Relaxed point defects in CaAl2Sb2O7 (R-3c)

Each is one defect in a periodic cell, named by the atoms that it adds and removes. Nearby atoms may have rearranged, and its site needn't be the most stable one. Unless it was free, the lattice is the bulk crystal's, which may come from another functional.

One interstitial Ca atom (Al16Ca9O56Sb16, charge +1, atomic moments summing to 0.6 μB), loosely relaxed in r2SCAN:
97
Lattice="-10.6065 0 0 -5.3033 -9.1855 0 -5.3033 -3.0618 14.7774" pbc="T T T"
Ca -5.351 -9.175 0.043
Ca -7.718 -4.425 0.01
Ca -2.9 -4.382 0.074
Ca -5.332 -0.273 0.068
Ca -10.633 -5.994 0.234
O -9.062 -2.933 1.34
O -6.359 -7.407 1.367
O -14.246 -6.355 1.406
O -5.911 -4.597 1.442
O -11.623 -4.466 1.353
O -3.76 -2.719 1.434
O -14.034 -9.205 1.532
O -8.698 -9.135 1.459
O -11.541 -7.608 1.519
O -6.447 -1.803 1.452
O -11.642 -1.62 1.46
O -9.07 -6.296 1.795
Al -10.749 -3.106 1.95
Al -13.255 -7.694 1.989
Al -7.971 -7.644 2.071
Al -5.36 -3.042 2.085
Sb -5.297 -6.168 2.46
Sb -8.125 -1.636 2.499
Sb -2.68 -1.459 2.514
Sb -10.698 -6.63 3.158
O -12.961 -7.543 3.708
O -10.568 -3.002 3.668
O -7.73 -7.829 3.768
O -5.355 -3.093 3.787
Sb -15.899 -9.163 4.91
Sb -13.241 -4.593 4.914
Sb -7.933 -4.601 4.936
Sb -10.552 -9.249 5.01
Al -10.588 -3.044 5.392
Al -13.187 -7.668 5.45
Al -7.88 -7.688 5.488
Al -5.294 -3.098 5.508
O -14.171 -9.059 5.873
O -8.644 -6.155 5.927
O -13.899 -6.138 5.95
O -11.566 -4.419 5.938
O -11.289 -1.509 5.934
O -8.894 -9.028 6.032
O -11.536 -7.871 6.04
O -6.202 -7.823 6.038
O -6.309 -4.44 6.035
O -8.923 -3.252 5.963
O -3.62 -3.292 6.018
O -5.918 -1.567 6.109
Ca -7.898 -1.557 7.35
Ca -15.855 -6.067 7.364
Ca -10.584 -6.11 7.394
Ca -13.265 -1.586 7.363
O -15.223 -10.747 8.566
O -17.592 -8.993 8.607
O -14.858 -7.83 8.577
O -9.878 -10.706 8.839
O -12.26 -9.015 8.783
O -9.616 -7.803 8.823
O -12.548 -6.111 8.809
O -7.239 -6.125 8.762
O -14.899 -4.404 8.827
O -9.587 -4.425 8.788
O -12.234 -3.235 8.772
O -6.939 -3.222 8.815
Al -15.892 -9.184 9.013
Al -7.917 -4.598 9.343
Al -10.596 -9.175 9.362
Al -13.222 -4.573 9.366
Sb -10.548 -3.004 9.749
Sb -13.292 -7.667 9.764
Sb -7.893 -7.685 9.764
Sb -5.279 -3.047 9.862
O -15.863 -9.194 10.741
O -10.648 -9.192 11.092
O -7.9 -4.617 11.072
O -13.209 -4.507 11.094
Sb -10.631 -6.109 12.228
Sb -18.6 -10.743 12.327
Sb -13.235 -10.694 12.317
Sb -15.958 -6.071 12.297
Al -15.912 -9.179 12.403
Al -10.63 -9.171 12.809
Al -13.277 -4.555 12.809
Al -7.961 -4.575 12.789
O -17.504 -9.334 13.217
O -15.244 -7.707 13.204
O -14.98 -10.454 13.258
O -10.011 -7.608 13.341
O -12.252 -5.891 13.336
O -9.638 -4.785 13.302
O -9.619 -10.498 13.403
O -12.301 -9.334 13.396
O -6.979 -5.921 13.387
O -14.945 -4.766 13.36
O -7.326 -3.034 13.392
O -12.62 -3.033 13.452

One interstitial Al atom (Al17Ca8O56Sb16, charge +3), loosely relaxed in r2SCAN:
97
Lattice="-10.6065 0 0 -5.3033 -9.1855 0 -5.3033 -3.0618 14.7774" pbc="T T T"
Ca -7.719 -4.458 0.032
Ca -2.897 -4.459 0.032
Ca -5.303 -0.277 0.03
Ca -15.911 -9.185 0.101
Al -10.608 -6.126 0.157
O -11.446 -7.352 1.291
O -9.125 -6.233 1.291
O -11.255 -4.784 1.289
O -8.628 -9.175 1.363
O -14.242 -6.311 1.369
O -8.954 -2.882 1.365
O -13.881 -9.133 1.506
O -6.366 -7.448 1.5
O -5.909 -4.596 1.488
O -3.67 -2.813 1.489
O -11.578 -1.783 1.497
O -6.333 -1.765 1.492
Al -13.138 -7.584 1.898
Al -8.078 -7.583 1.898
Al -10.61 -3.2 1.893
Al -5.304 -3.059 2.125
Sb -5.257 -6.152 2.496
Sb -8.01 -1.559 2.498
Sb -2.647 -1.467 2.495
Sb -10.612 -6.117 2.905
O -8.424 -7.439 3.602
O -12.821 -7.344 3.6
O -10.565 -3.587 3.596
O -5.3 -3.06 3.83
Sb -15.914 -9.185 4.74
Sb -10.646 -9.242 4.975
Sb -7.889 -4.599 4.973
Sb -13.294 -4.534 4.974
Al -13.186 -7.585 5.331
Al -8.048 -7.63 5.333
Al -10.584 -3.158 5.328
Al -5.303 -3.061 5.562
O -14.207 -8.984 5.693
O -6.327 -7.814 5.708
O -11.285 -1.576 5.698
O -8.927 -9.043 5.9
O -13.977 -6.122 5.9
O -8.921 -3.209 5.897
O -11.565 -7.824 5.992
O -8.655 -6.105 5.989
O -11.602 -4.446 5.984
O -6.297 -4.411 6.09
O -3.638 -3.247 6.095
O -5.976 -1.528 6.094
Ca -10.604 -6.122 7.441
Ca -5.305 -6.125 7.358
Ca -7.954 -1.528 7.357
Ca -2.646 -1.532 7.358
O -15.263 -10.737 8.62
O -17.573 -8.966 8.623
O -14.883 -7.85 8.625
O -9.877 -10.721 8.843
O -12.276 -9.007 8.769
O -12.566 -6.099 8.849
O -7.269 -6.129 8.769
O -14.95 -4.449 8.842
O -12.264 -3.233 8.771
O -6.982 -3.194 8.846
O -9.643 -7.834 8.854
O -9.6 -4.435 8.851
Al -15.906 -9.185 9.125
Al -10.625 -9.211 9.377
Al -13.267 -4.561 9.376
Al -7.917 -4.598 9.378
Sb -13.291 -7.67 9.777
Sb -7.917 -7.678 9.776
Sb -10.595 -3.018 9.775
Sb -5.298 -3.059 9.868
O -15.905 -9.189 10.87
O -10.759 -9.278 11.112
O -7.791 -4.682 11.113
O -13.261 -4.415 11.111
Sb -10.616 -6.13 12.215
Sb -18.535 -10.723 12.464
Sb -13.275 -10.7 12.464
Al -15.911 -9.189 12.524
Sb -15.934 -6.155 12.461
Al -10.629 -9.208 12.819
Al -13.271 -4.572 12.817
Al -7.933 -4.604 12.819
O -9.973 -7.645 13.315
O -12.25 -5.925 13.31
O -9.619 -4.812 13.304
O -14.922 -4.807 13.444
O -9.599 -10.517 13.45
O -12.266 -9.387 13.502
O -17.4 -9.327 13.548
O -6.964 -5.934 13.505
O -12.608 -3.067 13.508
O -7.313 -3.059 13.454
O -15.049 -10.408 13.55
O -15.29 -7.833 13.553

One interstitial Al atom (Al17Ca8O56Sb16, charge +2, atomic moments summing to 0.6 μB), loosely relaxed in r2SCAN:
97
Lattice="-10.6065 0 0 -5.3033 -9.1855 0 -5.3033 -3.0618 14.7774" pbc="T T T"
Ca -15.881 -9.154 0.036
Ca -5.372 -0.185 0.03
Ca -7.557 -4.466 0.115
Al -10.307 -6.111 0.4
O -11.409 -7.295 1.207
O -8.76 -6.171 1.186
O -13.743 -9.162 1.309
O -11.132 -4.718 1.35
O -8.599 -9.121 1.377
O -6.221 -7.465 1.413
O -14.144 -6.31 1.373
O -8.861 -2.869 1.411
O -3.56 -2.823 1.501
O -6.238 -1.783 1.506
O -11.492 -1.692 1.482
O -5.779 -4.607 1.555
Al -13.042 -7.612 1.831
Al -7.947 -7.541 1.919
Al -10.531 -3.102 1.862
Al -5.19 -3.057 2.157
Sb -5.16 -6.224 2.499
Sb -7.925 -1.476 2.467
Sb -2.586 -1.407 2.476
Sb -11 -5.639 3.247
O -13.024 -7.697 3.573
O -7.898 -7.573 3.647
O -10.662 -3.509 3.598
O -5.21 -2.997 3.864
Sb -15.91 -9.163 4.859
Sb -10.606 -9.211 4.926
Sb -7.9 -4.622 4.918
Sb -13.4 -4.532 4.975
Al -13.22 -7.664 5.315
Al -7.954 -7.655 5.375
Al -10.623 -3.134 5.368
Al -5.325 -3.027 5.59
O -11.319 -1.581 5.771
O -14.22 -9.025 5.856
O -8.924 -9.024 5.926
O -11.558 -7.781 5.91
O -14.003 -6.17 5.852
O -11.623 -4.489 5.903
O -8.951 -3.24 5.867
O -6.291 -7.878 5.963
O -8.642 -6.125 5.951
O -6.315 -4.41 6.054
O -6.004 -1.476 6.064
O -3.676 -3.265 6.185
Ca -7.952 -10.688 7.387
Ca -10.602 -6.147 7.399
Ca -5.318 -6.147 7.378
Ca -7.986 -1.538 7.356
O -15.288 -10.747 8.666
O -12.298 -9.013 8.735
O -14.925 -7.843 8.726
O -9.915 -10.736 8.801
O -17.592 -9.013 8.776
O -9.636 -7.849 8.782
O -12.594 -6.127 8.765
O -7.288 -6.138 8.778
O -14.98 -4.456 8.813
O -9.617 -4.441 8.819
O -12.287 -3.264 8.751
O -6.997 -3.212 8.822
Al -15.909 -9.201 9.248
Al -10.638 -9.209 9.316
Al -13.294 -4.603 9.327
Al -7.941 -4.602 9.374
Sb -13.272 -7.667 9.787
Sb -7.972 -7.661 9.811
Sb -10.627 -3.057 9.78
Sb -5.318 -3.069 9.847
O -15.806 -9.256 10.985
O -10.717 -9.197 11.048
O -7.843 -4.658 11.109
O -13.31 -4.571 11.059
Sb -18.721 -10.778 12.247
Sb -10.633 -6.112 12.24
Sb -13.407 -10.676 12.48
Sb -15.974 -6.223 12.502
Al -16.106 -9.239 12.632
Al -10.695 -9.192 12.762
Al -13.304 -4.596 12.775
Al -7.964 -4.572 12.823
O -17.753 -9.328 13.213
O -9.729 -10.558 13.337
O -10.048 -7.646 13.345
O -12.261 -5.903 13.325
O -9.649 -4.778 13.317
O -12.657 -3.046 13.34
O -12.346 -9.325 13.397
O -14.945 -4.852 13.431
O -7.359 -3.021 13.446
O -7.009 -5.908 13.506
O -15.15 -10.402 13.634
O -15.475 -7.883 13.654
Ca -8.178 -7.598 14.752

One interstitial Sb atom (Al16Ca8O56Sb17, charge +5), loosely relaxed in r2SCAN:
97
Lattice="-10.6065 0 0 -5.3033 -9.1855 0 -5.3033 -3.0618 14.7774" pbc="T T T"
Ca -7.625 -4.423 0.024
Ca -3.018 -4.413 0.043
Ca -5.402 -0.408 0.02
Ca -15.9 -9.182 0.101
Sb -10.617 -6.104 0.273
O -11.496 -7.575 1.115
O -8.921 -6.155 1.142
O -11.467 -4.65 1.169
O -8.691 -9.153 1.337
O -9.015 -2.866 1.298
O -14.234 -6.334 1.372
O -6.386 -7.493 1.541
O -3.725 -2.779 1.541
O -11.593 -1.75 1.524
O -13.9 -9.112 1.623
O -5.885 -4.616 1.577
O -6.38 -1.826 1.592
Al -13.088 -7.563 1.918
Al -8.129 -7.569 1.892
Al -10.657 -3.218 1.874
Al -5.319 -3.079 2.241
Sb -5.242 -6.226 2.504
Sb -8.102 -1.603 2.513
Sb -2.665 -1.406 2.476
O -8.465 -7.502 3.616
O -12.755 -7.228 3.628
O -10.525 -3.531 3.592
O -5.27 -3.093 3.968
Sb -10.644 -6.151 4.237
Sb -15.908 -9.187 4.795
Sb -10.557 -9.381 4.892
Sb -13.461 -4.525 4.856
Sb -7.833 -4.492 4.917
Al -8.036 -7.66 5.314
Al -13.188 -7.569 5.324
Al -10.584 -3.14 5.295
O -14.146 -8.985 5.704
O -6.338 -7.785 5.749
O -11.367 -7.578 5.717
O -8.919 -6.092 5.741
O -11.494 -4.725 5.673
Al -5.3 -3.071 5.714
O -11.292 -1.601 5.758
O -8.913 -9.077 5.888
O -14.003 -6.109 5.864
O -8.944 -3.247 5.931
O -6.356 -4.403 6.187
O -3.607 -3.294 6.163
O -5.953 -1.495 6.158
Ca -15.891 -6.136 7.409
Ca -7.95 -1.571 7.422
Ca -13.206 -1.531 7.387
Ca -10.523 -6.047 7.686
O -15.251 -10.76 8.613
O -12.213 -8.974 8.641
O -17.546 -8.946 8.572
O -14.838 -7.877 8.559
O -12.16 -3.337 8.639
O -7.296 -6.118 8.726
O -9.815 -10.726 8.815
O -9.601 -7.843 8.818
O -12.561 -6.126 8.789
O -14.933 -4.452 8.844
O -6.924 -3.161 8.925
O -9.518 -4.425 9.042
Al -15.881 -9.188 9.067
Al -10.593 -9.222 9.321
Al -13.236 -4.58 9.316
Al -7.807 -4.588 9.468
Sb -13.254 -7.709 9.722
Sb -7.884 -7.688 9.756
Sb -10.619 -2.989 9.814
Sb -5.21 -3.031 9.904
O -15.897 -9.165 10.799
O -10.777 -9.285 11.048
O -13.166 -4.389 11.041
O -7.47 -4.759 11.188
Sb -10.669 -6.12 12.151
Sb -18.588 -10.727 12.438
Sb -13.289 -10.717 12.449
Al -15.934 -9.169 12.446
Sb -16.073 -6.114 12.373
Al -13.325 -4.562 12.744
Al -10.666 -9.194 12.76
Al -7.922 -4.596 12.861
O -9.635 -4.785 13.183
O -10.061 -7.62 13.282
O -12.263 -5.861 13.287
O -15.011 -4.757 13.276
O -9.64 -10.486 13.419
O -12.3 -9.372 13.438
O -15.122 -10.437 13.477
O -17.433 -9.275 13.475
O -15.277 -7.863 13.523
O -12.708 -3.067 13.495
O -7.334 -3.041 13.48
O -6.997 -5.936 13.565

One interstitial Sb atom (Al16Ca8O56Sb17, charge +3), loosely relaxed in r2SCAN:
97
Lattice="-10.6065 0 0 -5.3033 -9.1855 0 -5.3033 -3.0618 14.7774" pbc="T T T"
Sb -11.835 -8.626 0.072
Ca -13.222 -4.512 0.063
O -13.533 -8.872 1.142
O -6.23 -1.548 1.25
O -5.911 -4.463 1.277
O -8.887 -6.351 1.441
O -11.068 -4.462 1.376
O -6.176 -7.376 1.531
O -14.234 -6.076 1.513
O -3.555 -2.653 1.456
O -11.48 -1.619 1.461
O -11.692 -7.168 1.636
O -8.713 -2.804 1.617
Al -5.264 -2.925 1.816
O -8.373 -9.139 1.947
Al -10.432 -2.939 2.015
Al -7.8 -7.522 2.229
Al -13.352 -7.407 2.198
Sb -5.321 -5.894 2.507
Sb -10.447 -5.905 2.552
Sb -7.631 -1.543 2.657
Sb -2.381 -1.606 2.756
O -5.812 -2.771 3.498
O -10.717 -2.971 3.72
O -13.573 -7.694 3.837
O -7.808 -7.209 3.905
Sb -13.337 -4.6 4.918
Sb -8.129 -4.592 4.941
Sb -10.676 -9.055 4.955
Sb -16.005 -9.113 5.082
Al -5.495 -2.968 5.273
Al -10.702 -2.997 5.468
Al -13.385 -7.614 5.566
Al -7.996 -7.527 5.604
O -3.787 -3.129 5.688
O -6.371 -4.395 5.803
O -8.99 -8.946 5.945
O -6.095 -1.434 5.904
O -11.683 -7.74 5.999
O -14.029 -6.043 6.049
O -11.721 -4.345 5.99
O -9.025 -3.162 5.98
O -14.359 -8.958 6.144
O -8.755 -6.023 6.126
O -11.393 -1.49 6.05
O -6.359 -7.807 6.176
Ca -13.345 -10.693 7.4
Ca -10.729 -6.072 7.421
Ca -5.364 -6.073 7.4
Ca -2.765 -1.544 7.357
O -6.99 -3.256 8.601
O -10.002 -10.693 8.731
O -7.346 -6.163 8.667
O -14.97 -4.366 8.682
O -17.7 -9.069 8.807
O -12.367 -9.034 8.83
O -9.724 -7.809 8.761
O -12.69 -6.165 8.77
O -9.681 -4.432 8.792
O -12.325 -3.248 8.793
O -15.27 -10.732 8.868
O -15.064 -7.835 8.934
Al -7.974 -4.6 9.176
Al -10.678 -9.179 9.33
Al -13.336 -4.608 9.288
Al -16.041 -9.233 9.4
Sb -5.389 -3.058 9.723
Sb -8.04 -7.637 9.759
Sb -10.665 -3.1 9.841
Sb -13.339 -7.669 9.853
O -7.735 -4.547 10.891
O -13.393 -4.641 11.018
O -16.202 -9.36 11.147
O -10.586 -9.215 11.071
Sb -18.696 -10.816 12.092
Sb -13.115 -10.875 12.231
Sb -10.566 -6.312 12.203
Sb -15.822 -6.436 12.276
Al -7.784 -4.818 12.552
Al -13.328 -4.836 12.708
Al -15.871 -9.481 12.823
Al -10.606 -9.252 12.795
O -6.925 -6.199 13.214
O -9.435 -5.022 13.157
O -12.889 -3.206 13.247
O -14.787 -10.798 13.271
O -9.629 -10.643 13.279
O -12.211 -6.066 13.278
O -12.246 -9.53 13.381
O -15.23 -7.951 13.393
O -9.873 -7.758 13.357
O -14.918 -5.093 13.423
O -7.253 -3.284 13.37
O -17.497 -9.937 13.562
Ca -13.234 -7.729 14.746
Ca -15.824 -3.1 14.748
Ca -9.155 -3.526 14.758

One interstitial Sb atom (Al16Ca8O56Sb17, charge +4, atomic moments summing to 0.9 μB), loosely relaxed in r2SCAN:
97
Lattice="-10.6065 0 0 -5.3033 -9.1855 0 -5.3033 -3.0618 14.7774" pbc="T T T"
Ca -15.905 -9.177 0.05
Sb -10.596 -6.108 0.456
O -8.648 -9.133 1.334
O -11.465 -7.623 1.304
O -8.859 -6.108 1.309
O -11.482 -4.609 1.306
O -8.986 -2.876 1.332
O -14.206 -6.318 1.375
O -3.685 -2.793 1.516
O -6.342 -1.783 1.549
O -11.565 -1.721 1.521
O -13.924 -9.112 1.641
O -6.346 -7.492 1.578
O -5.89 -4.596 1.553
Al -8.081 -7.571 1.945
Al -10.632 -3.175 1.922
Al -13.108 -7.574 1.961
Al -5.297 -3.056 2.185
Sb -5.218 -6.181 2.493
Sb -8.051 -1.595 2.502
Sb -2.65 -1.411 2.455
O -10.497 -3.456 3.642
O -8.454 -7.565 3.665
O -12.809 -7.21 3.679
O -5.267 -3.047 3.922
Sb -10.662 -6.177 4.268
Sb -15.928 -9.202 4.842
Sb -10.553 -9.397 4.889
Sb -13.468 -4.537 4.871
Sb -7.864 -4.499 4.905
Al -10.58 -3.139 5.346
Al -8.049 -7.677 5.364
Al -13.21 -7.569 5.368
O -14.163 -8.986 5.745
O -11.379 -7.585 5.732
O -11.496 -4.734 5.685
Al -5.316 -3.077 5.668
O -6.351 -7.798 5.795
O -8.943 -6.104 5.753
O -11.299 -1.608 5.821
O -8.938 -9.091 5.932
O -14.001 -6.101 5.919
O -8.93 -3.249 5.957
O -6.339 -4.439 6.118
O -3.625 -3.279 6.143
O -5.982 -1.511 6.135
Ca -18.539 -10.72 7.435
Ca -15.911 -6.144 7.429
Ca -7.974 -1.54 7.431
Ca -10.569 -6.11 7.687
O -15.283 -10.749 8.628
O -17.56 -8.942 8.615
O -14.854 -7.882 8.598
O -12.218 -8.968 8.661
O -7.34 -6.114 8.677
O -12.229 -3.316 8.668
O -9.864 -10.746 8.816
O -9.597 -7.86 8.814
O -12.594 -6.133 8.786
O -14.96 -4.456 8.822
O -6.954 -3.188 8.816
O -9.594 -4.395 8.861
Al -15.9 -9.186 9.137
Al -10.594 -9.225 9.337
Al -13.274 -4.591 9.331
Al -7.906 -4.574 9.357
Sb -13.266 -7.709 9.758
Sb -7.893 -7.655 9.779
Sb -10.637 -3.014 9.794
Sb -5.288 -3.065 9.871
O -15.898 -9.169 10.857
O -10.727 -9.243 11.059
O -7.772 -4.673 11.075
O -13.207 -4.472 11.051
Sb -10.624 -6.123 12.196
Sb -13.256 -10.753 12.349
Sb -18.611 -10.71 12.341
Sb -15.913 -6.107 12.339
Al -15.918 -9.187 12.531
Al -10.667 -9.209 12.777
Al -7.901 -4.618 12.789
Al -13.271 -4.535 12.769
O -15.023 -10.541 13.313
O -17.547 -9.285 13.295
O -15.2 -7.733 13.327
O -10.063 -7.643 13.32
O -12.217 -5.837 13.32
O -9.578 -4.852 13.278
O -9.642 -10.513 13.394
O -12.312 -9.398 13.408
O -6.932 -5.956 13.429
O -14.926 -4.757 13.355
O -7.284 -3.075 13.401
O -12.634 -3.016 13.426
Ca -12.955 -7.51 14.748
Ca -8.231 -7.476 14.741
Ca -10.654 -3.388 14.736

One interstitial Sb atom (Al16Ca8O56Sb17, charge +2, atomic moments summing to 0.6 μB), loosely relaxed in r2SCAN:
97
Lattice="-10.6065 0 0 -5.3033 -9.1855 0 -5.3033 -3.0618 14.7774" pbc="T T T"
Ca -13.209 -4.55 0.006
Ca -7.936 -4.573 0
Ca -4.179 -0.661 0.051
O -13.578 -8.849 1.109
O -6.125 -1.601 1.349
O -8.908 -6.285 1.447
O -5.989 -4.463 1.429
O -11.114 -4.443 1.403
O -8.812 -2.653 1.381
O -3.557 -2.671 1.377
O -6.221 -7.369 1.466
O -14.26 -6.059 1.535
O -11.508 -1.597 1.485
O -11.678 -7.18 1.711
O -8.423 -9.15 1.833
Al -5.217 -2.981 1.98
Al -10.454 -2.916 1.993
Al -7.851 -7.534 2.144
Al -13.348 -7.383 2.192
Sb -7.768 -1.317 2.356
Sb -5.357 -5.957 2.55
Sb -10.464 -5.876 2.58
Sb -2.458 -1.596 2.702
O -10.543 -2.993 3.714
O -5.221 -2.915 3.69
O -13.599 -7.752 3.812
O -7.819 -7.315 3.839
Sb -10.651 -9.168 4.935
Sb -15.974 -9.181 5.048
Sb -13.288 -4.601 5.002
Sb -8.001 -4.585 4.966
Al -5.316 -3.036 5.427
Al -13.354 -7.671 5.535
Al -7.97 -7.579 5.543
Al -10.609 -3.053 5.457
O -8.969 -8.985 5.933
O -6.269 -4.449 5.882
O -11.651 -7.816 5.954
O -11.596 -4.426 5.975
O -8.946 -3.209 6.017
O -3.653 -3.228 6.006
O -11.34 -1.558 6.036
O -6.028 -1.507 5.964
O -14.327 -9.018 6.11
O -6.335 -7.867 6.132
O -13.972 -6.106 6.053
O -8.675 -6.056 6.088
Ca -13.313 -10.714 7.407
Ca -10.666 -6.157 7.392
Ca -5.333 -6.146 7.404
Ca -2.688 -1.536 7.405
O -6.988 -3.308 8.55
O -9.977 -10.767 8.741
O -12.644 -6.206 8.712
O -7.333 -6.2 8.684
O -9.687 -7.871 8.823
O -14.971 -4.47 8.77
O -9.693 -4.472 8.783
O -12.33 -3.27 8.838
O -15.266 -10.754 8.89
O -17.654 -9.072 8.865
O -12.32 -9.082 8.863
O -14.995 -7.869 8.873
Al -7.98 -4.63 9.154
Al -10.641 -9.254 9.344
Al -13.304 -4.67 9.296
Al -15.983 -9.228 9.431
Sb -5.414 -3.129 9.737
Sb -13.3 -7.676 9.841
Sb -8.003 -7.651 9.825
Sb -10.649 -3.133 9.856
O -7.76 -4.528 10.872
O -13.281 -4.877 11.013
O -10.485 -9.397 11.105
O -16.047 -9.197 11.166
Sb -19.192 -10.833 11.687
Sb -15.828 -6.277 12.241
Sb -10.728 -6.308 12.215
Sb -13.3 -10.842 12.286
Al -7.865 -4.773 12.539
Al -13.333 -4.669 12.708
Al -15.921 -9.27 12.869
Al -10.697 -9.257 12.853
O -9.529 -5.018 13.048
O -12.875 -2.985 13.021
O -6.942 -6.107 13.211
O -9.76 -10.665 13.305
O -12.373 -9.452 13.342
O -14.977 -4.849 13.328
O -14.941 -10.682 13.353
O -15.189 -7.746 13.389
O -10.028 -7.733 13.395
O -12.253 -5.89 13.398
O -7.459 -3.244 13.418
O -17.439 -9.583 13.793
Sb -17.198 -11.373 14.578
Ca -5.379 -3.07 14.717

O in place of one Ca atom (Al16Ca7O57Sb16, charge +2, atomic moments summing to 1.6 μB), loosely relaxed in r2SCAN:
96
Lattice="-10.6065 0 0 -5.3033 -9.1855 0 -5.3033 -3.0618 14.7774" pbc="T T T"
Ca -10.534 -9.139 0.009
Ca -7.776 -4.705 0.051
O -11.174 -1.76 0.984
O -8.485 -9.12 1.302
O -14.153 -6.375 1.323
O -8.922 -6.273 1.445
O -11.21 -4.576 1.366
O -5.729 -4.512 1.414
O -3.408 -2.81 1.362
O -11.507 -7.501 1.472
O -8.628 -3.015 1.452
O -6.064 -1.652 1.455
O -6.276 -7.317 1.584
O -13.766 -9.305 1.68
Al -10.322 -3.137 1.848
Al -13.181 -7.699 2.006
Al -5.056 -2.984 1.997
Al -7.93 -7.591 2.05
Sb -2.332 -1.419 2.193
Sb -5.116 -6.065 2.431
Sb -10.589 -6.093 2.48
Sb -7.701 -1.647 2.546
O -10.546 -2.874 3.535
O -13.272 -7.385 3.719
O -5.071 -2.981 3.728
O -8.108 -7.757 3.758
Sb -15.96 -9.13 4.897
Sb -7.972 -4.653 4.925
Sb -10.602 -9.217 4.982
Sb -13.355 -4.609 4.981
Al -10.614 -3.012 5.268
Al -13.252 -7.632 5.435
Al -8.008 -7.686 5.491
Al -5.304 -3.05 5.451
O -11.598 -4.378 5.822
O -14.253 -9.014 5.881
O -6.295 -4.436 5.924
O -8.967 -3.25 5.874
O -11.301 -1.513 5.913
O -8.957 -9.076 6.049
O -11.583 -7.828 5.973
O -6.309 -7.795 5.985
O -8.689 -6.129 6.002
O -6.033 -1.547 6.009
O -13.874 -6.118 6.123
O -3.668 -3.281 6.097
Ca -8.075 -1.559 7.318
Ca -10.716 -6.059 7.36
Ca -5.317 -6.091 7.412
Ca -13.244 -1.593 7.451
O -12.342 -8.99 8.608
O -9.686 -7.78 8.679
O -7.315 -6.131 8.708
O -9.688 -4.371 8.702
O -7.042 -3.219 8.741
O -17.659 -9.011 8.793
O -14.966 -7.845 8.77
O -15.329 -10.701 8.875
O -9.948 -10.695 8.865
O -15.018 -4.425 8.962
O -12.368 -3.309 9.002
O -12.64 -6.125 9.107
Al -10.679 -9.13 9.219
Al -8.018 -4.605 9.251
Al -16.009 -9.149 9.381
Al -13.397 -4.604 9.653
Sb -13.308 -7.815 9.821
Sb -8.052 -7.618 9.766
Sb -10.618 -3.1 9.879
Sb -5.44 -3.013 9.867
O -10.94 -8.921 10.931
O -8.074 -4.705 10.974
O -15.983 -8.917 11.104
O -13.588 -4.532 11.394
Sb -18.402 -10.757 12.296
Sb -13.258 -10.701 12.307
Sb -15.993 -6.19 12.301
Sb -10.753 -6.084 12.347
Al -10.621 -9.147 12.634
Al -8.057 -4.645 12.696
Al -15.909 -9.121 12.826
O -9.578 -10.494 12.933
Al -13.337 -4.53 13.113
O -7.418 -3.104 13.203
O -14.939 -10.507 13.291
O -12.238 -9.404 13.338
O -9.991 -7.633 13.297
O -7.074 -6.027 13.261
O -17.555 -9.351 13.4
O -15.216 -7.604 13.404
O -9.692 -4.784 13.359
O -12.36 -5.935 13.507
O -12.618 -3.014 13.571
O -15.065 -4.913 13.777
O -15.876 -4.061 14.592
Ca -7.977 -7.702 14.716

O in place of one Ca atom (Al16Ca7O57Sb16, charge -2), loosely relaxed in r2SCAN:
96
Lattice="-10.6065 0 0 -5.3033 -9.1855 0 -5.3033 -3.0618 14.7774" pbc="T T T"
Ca -7.94 -4.589 0.005
Ca -2.666 -4.543 0.009
Ca -5.35 -0.02 0.007
O -13.731 -9.185 1.293
O -6.379 -7.299 1.301
O -11.731 -1.882 1.304
O -8.689 -9.176 1.4
O -11.57 -7.449 1.361
O -14.224 -6.252 1.406
O -8.969 -6.28 1.358
O -11.282 -4.618 1.353
O -8.937 -2.905 1.416
O -6.014 -4.563 1.457
O -3.672 -2.914 1.48
O -6.268 -1.702 1.468
Al -13.25 -7.642 1.897
Al -7.964 -7.643 1.894
Al -10.626 -3.062 1.906
Al -5.325 -3.061 2.033
Sb -5.325 -6.164 2.402
Sb -10.606 -6.114 2.409
Sb -7.999 -1.476 2.41
Sb -2.624 -1.511 2.409
O -15.909 -9.231 3.295
O -13.169 -7.603 3.648
O -8.043 -7.591 3.645
O -10.638 -3.182 3.655
O -5.344 -3.068 3.769
Sb -10.612 -9.237 4.91
Sb -13.279 -4.603 4.904
Sb -7.932 -4.602 4.907
Sb -15.911 -9.212 5.1
Al -8.004 -7.649 5.347
Al -13.215 -7.639 5.351
Al -10.604 -3.136 5.358
Al -5.306 -3.081 5.474
O -14.199 -9.022 5.944
O -8.925 -9.038 5.935
O -6.314 -7.819 5.942
O -8.938 -3.238 5.942
O -11.571 -7.859 5.963
O -13.951 -6.148 5.954
O -8.636 -6.121 5.972
O -11.611 -4.454 5.967
O -6.313 -4.423 6.037
O -3.636 -3.281 6.021
O -11.299 -1.592 5.964
O -5.95 -1.537 6.052
Ca -15.89 -6.086 7.405
Ca -10.606 -6.146 7.358
Ca -7.912 -1.594 7.41
Ca -2.714 -1.561 7.406
O -15.222 -10.725 8.738
O -17.568 -9.027 8.722
O -12.284 -9.013 8.739
O -14.925 -7.85 8.73
O -9.607 -7.86 8.735
O -7.266 -6.155 8.748
O -12.584 -6.138 8.748
O -9.612 -4.415 8.715
O -12.254 -3.245 8.743
O -9.936 -10.732 8.833
O -14.917 -4.409 8.803
O -6.955 -3.265 8.827
Al -15.909 -9.2 9.323
Al -10.625 -9.18 9.345
Al -13.234 -4.598 9.338
Al -7.963 -4.635 9.334
Sb -13.265 -7.667 9.808
Sb -7.948 -7.684 9.802
Sb -10.588 -3.078 9.798
Sb -5.296 -3.082 9.892
O -15.925 -9.186 11.035
O -8.049 -4.705 11.04
O -13.184 -4.59 11.046
O -10.679 -9.084 11.05
Sb -18.561 -10.693 12.293
Sb -13.299 -10.699 12.291
Sb -15.916 -6.142 12.297
Sb -10.62 -6.119 12.339
Al -15.925 -9.183 12.78
Al -10.637 -9.185 12.798
Al -13.27 -4.571 12.794
Al -7.961 -4.602 12.785
O -7.36 -3.044 13.231
O -14.977 -10.559 13.32
O -9.584 -10.477 13.255
O -17.591 -9.313 13.319
O -12.33 -9.306 13.292
O -15.206 -7.674 13.317
O -7.007 -6.003 13.285
O -14.91 -4.848 13.267
O -12.526 -3.045 13.282
O -9.96 -7.646 13.374
O -12.273 -5.922 13.372
O -9.626 -4.786 13.376
